Relaxed structures: P-3m1 CaMg2As2(10-11) on F-43m ZnTe(110)

3 cells of CaMg2As2(10-11) on 4 of ZnTe(110), with [2-1-1-3] along [1-10]; the film is strained by +4.8% and −4.3% in the plane and +0.4% along its normal. The learned potential PET-MAD placed the film on the substrate, for up to three pairs of terminations. DFT then relaxed up to 6 Å on each side of the interface, with the rest of the substrate held and the rest of the film rigid, and the same atoms of each slab alone.

The interface (36 As, 18 Ca, 36 Mg, 36 Te and 36 Zn atoms), relaxed in r2SCAN+rVV10:
162
Lattice="-8.606 0 0 -4.303 -12.1707 0 0 0 51.2" pbc="T T F"
Te -10.761 -7.771 6.615
Te -6.458 -7.771 6.615
Te -6.458 -1.685 6.615
Te -2.155 -1.685 6.615
Zn -8.611 -6.551 7.343
Zn -4.308 -6.551 7.343
Zn -8.611 -0.466 7.343
Zn -4.308 -0.466 7.343
Zn -10.759 -9.112 8.875
Zn -6.456 -9.112 8.875
Zn -6.456 -3.026 8.875
Zn -2.153 -3.026 8.875
Te -8.609 -10.642 8.98
Te -4.306 -10.642 8.98
Te -8.609 -4.557 8.98
Te -4.306 -4.557 8.98
Te -10.757 -7.623 11.084
Te -6.454 -7.623 11.084
Zn -8.605 -6.096 11.127
Zn -4.302 -6.096 11.127
Te -6.454 -1.538 11.084
Te -2.151 -1.538 11.084
Zn -8.605 -0.011 11.127
Zn -4.302 -0.011 11.127
Te -8.606 -10.649 13.25
Te -4.303 -10.649 13.25
Zn -10.758 -9.128 13.25
Zn -6.455 -9.128 13.25
Te -8.606 -4.564 13.25
Te -4.303 -4.564 13.25
Zn -6.455 -3.043 13.25
Zn -2.151 -3.043 13.25
Te -10.758 -7.607 15.401
Te -6.455 -7.607 15.401
Zn -8.606 -6.085 15.401
Zn -4.303 -6.085 15.401
Te -6.455 -1.521 15.401
Te -2.151 -1.521 15.401
Zn -4.303 0 15.401
Zn 0 0 15.401
Te -8.606 -10.649 17.553
Te -4.303 -10.649 17.553
Zn -10.758 -9.128 17.553
Zn -6.455 -9.128 17.553
Te -8.606 -4.564 17.553
Te -4.303 -4.564 17.553
Zn -6.455 -3.043 17.553
Zn -2.151 -3.043 17.553
Te -2.184 -1.47 19.648
Te -10.714 -7.622 19.713
Te -6.428 -7.6 19.668
Zn -8.579 -6.069 19.694
Zn -4.255 -6.106 19.666
Te -6.478 -1.505 19.685
Zn -8.649 -12.135 19.763
Zn -4.319 -12.143 19.758
Zn -6.505 -9.284 21.671
Te -4.26 -4.526 21.779
Te -8.584 -4.434 21.785
Zn -2.133 -2.923 21.813
Zn -10.777 -9.171 21.86
Zn -6.345 -2.94 21.885
Te -8.631 -10.721 22
Te -4.3 -10.693 21.974
Zn -8.918 -6.468 23.282
Zn -4.508 -6.542 23.337
Te -6.735 -7.728 23.843
Te -6.17 -1.492 24.02
Te -2.012 -1.532 23.973
Te -10.978 -7.747 24.102
Zn -8.38 -0.134 24.206
Zn -8.39 -12.026 24.478
Mg -5.969 -10.331 26.14
Mg -8.981 -2.47 26.207
Mg -7.343 -6.485 26.456
As -12.692 -12.061 26.764
As -8.351 -11.163 26.878
As -6.955 -4.045 26.936
As -5.337 -8.093 27.122
Ca -11.174 -9.508 27.161
Ca -5.311 -1.711 27.154
Ca -3.826 -5.639 27.389
As -9.654 -7.113 27.58
As -2.583 -3.089 27.567
Mg -2.111 -0.599 28.07
Mg -7.751 -8.805 28.227
Mg -9.195 -4.674 28.312
Mg -12.146 -12.139 29.446
Mg -6.422 -4.053 29.514
Mg -4.913 -8.109 29.637
As -5.86 -1.601 30.207
As -11.527 -9.771 30.259
As -4.423 -5.668 30.304
Ca -10.085 -7.218 30.548
Ca -2.955 -3.139 30.536
Ca -8.748 -11.274 30.643
As -1.556 -0.57 30.711
As -7.281 -8.769 30.83
As -8.705 -4.663 30.897
Mg -5.3 -10.366 31.554
Mg -6.734 -6.309 31.554
Mg -8.168 -2.252 31.554
Mg -11.11 -9.705 32.856
Mg -3.938 -5.648 32.856
Mg -5.372 -1.591 32.856
As -9.127 -11.35 33.593
As -10.561 -7.293 33.593
As -3.389 -3.236 33.593
Ca -7.702 -8.797 33.868
Ca -9.136 -4.74 33.868
Ca -1.964 -0.683 33.868
As -4.84 -10.304 34.147
As -6.274 -6.247 34.147
As -7.709 -2.19 34.147
Mg -11.464 -11.951 34.885
Mg -4.293 -7.894 34.885
Mg -5.727 -3.837 34.885
Mg -8.668 -11.29 36.187
Mg -10.102 -7.233 36.187
Mg -2.931 -3.176 36.187
As -8.12 -8.878 36.924
As -9.554 -4.822 36.924
As -2.382 -0.765 36.924
Ca -5.26 -10.382 37.199
Ca -6.695 -6.325 37.199
Ca -8.129 -2.268 37.199
As -11.004 -11.889 37.478
As -3.833 -7.832 37.478
As -5.267 -3.776 37.478
Mg -10.457 -9.479 38.217
Mg -3.286 -5.422 38.217
Mg -4.72 -1.365 38.217
Mg -7.661 -8.818 39.518
Mg -9.095 -4.761 39.518
Mg -1.924 -0.705 39.518
As -5.68 -10.454 40.211
As -7.114 -6.397 40.211
As -8.549 -2.34 40.211
Ca -11.435 -11.969 40.524
Ca -4.264 -7.912 40.524
Ca -5.698 -3.855 40.524
As -9.975 -9.44 40.817
As -2.804 -5.383 40.817
As -4.238 -1.326 40.817
Mg -7.968 -11.078 41.558
Mg -9.402 -7.021 41.558
Mg -2.231 -2.964 41.558
Mg -5.14 -10.401 42.782
Mg -6.574 -6.344 42.782
Mg -8.009 -2.287 42.782
As -11.831 -12.058 43.611
As -4.659 -8.001 43.611
As -6.093 -3.944 43.611
Ca -10.462 -9.532 43.782
Ca -3.291 -5.476 43.782
Ca -4.725 -1.419 43.782
As -7.531 -11.095 44.17
As -8.965 -7.038 44.17
As -1.794 -2.981 44.17
Mg -6.979 -8.666 44.611
Mg -8.414 -4.61 44.611
Mg -1.242 -0.553 44.611

The strained slab of P-3m1 CaMg2As2(10-11) alone (36 As, 18 Ca and 36 Mg atoms), relaxed in r2SCAN+rVV10:
90
Lattice="-8.606 0 0 -4.303 -12.1707 0 0 0 32" pbc="T T F"
Mg -5.975 -10.506 6.925
Mg -7.41 -6.45 6.924
Mg -8.845 -2.393 6.924
As -12.594 -12.133 7.353
As -5.423 -8.076 7.353
As -6.857 -4.02 7.353
Ca -11.072 -9.664 7.779
Ca -3.9 -5.607 7.78
Ca -5.336 -1.549 7.779
As -8.299 -11.174 7.905
As -9.733 -7.117 7.905
As -2.562 -3.06 7.905
Mg -7.801 -8.765 8.732
Mg -9.236 -4.708 8.732
Mg -2.064 -0.652 8.732
Mg -12.152 -12.161 9.972
Mg -4.98 -8.104 9.972
Mg -6.415 -4.047 9.972
As -11.587 -9.739 10.725
As -4.415 -5.683 10.725
As -5.85 -1.626 10.725
Ca -8.69 -11.266 11.006
Ca -10.123 -7.21 11.006
Ca -2.953 -3.153 11.005
As -7.275 -8.722 11.309
As -8.709 -4.665 11.309
As -1.538 -0.609 11.309
Mg -5.294 -10.359 12.021
Mg -6.728 -6.302 12.021
Mg -8.163 -2.245 12.021
Mg -11.104 -9.699 13.322
Mg -3.932 -5.642 13.322
Mg -5.366 -1.585 13.322
As -9.121 -11.344 14.059
As -10.555 -7.287 14.059
As -3.384 -3.23 14.059
Ca -7.696 -8.79 14.335
Ca -9.13 -4.733 14.335
Ca -1.959 -0.677 14.335
As -4.834 -10.298 14.614
As -6.268 -6.241 14.614
As -7.703 -2.184 14.614
Mg -11.459 -11.944 15.352
Mg -4.287 -7.887 15.352
Mg -5.721 -3.83 15.352
Mg -8.662 -11.284 16.654
Mg -10.097 -7.227 16.654
Mg -2.925 -3.17 16.654
As -8.114 -8.872 17.391
As -9.548 -4.815 17.391
As -2.377 -0.758 17.391
Ca -5.254 -10.376 17.666
Ca -6.689 -6.319 17.666
Ca -8.123 -2.262 17.666
As -10.998 -11.883 17.945
As -3.827 -7.826 17.945
As -5.261 -3.769 17.945
Mg -10.451 -9.473 18.683
Mg -3.28 -5.416 18.683
Mg -4.714 -1.359 18.683
Mg -7.655 -8.812 19.985
Mg -9.089 -4.755 19.985
Mg -1.918 -0.698 19.985
As -5.674 -10.447 20.678
As -7.108 -6.391 20.678
As -8.543 -2.334 20.678
Ca -11.429 -11.963 20.991
Ca -4.258 -7.906 20.991
Ca -5.692 -3.849 20.991
As -9.969 -9.434 21.284
As -2.798 -5.377 21.284
As -4.232 -1.32 21.284
Mg -7.962 -11.072 22.025
Mg -9.396 -7.015 22.025
Mg -2.225 -2.958 22.025
Mg -5.134 -10.395 23.249
Mg -6.568 -6.338 23.249
Mg -8.003 -2.281 23.249
As -11.825 -12.052 24.078
As -4.653 -7.995 24.078
As -6.087 -3.938 24.078
Ca -10.456 -9.526 24.248
Ca -3.285 -5.469 24.248
Ca -4.719 -1.412 24.248
As -7.525 -11.089 24.637
As -8.96 -7.032 24.637
As -1.788 -2.975 24.637
Mg -6.974 -8.66 25.078
Mg -8.408 -4.603 25.078
Mg -1.236 -0.546 25.078
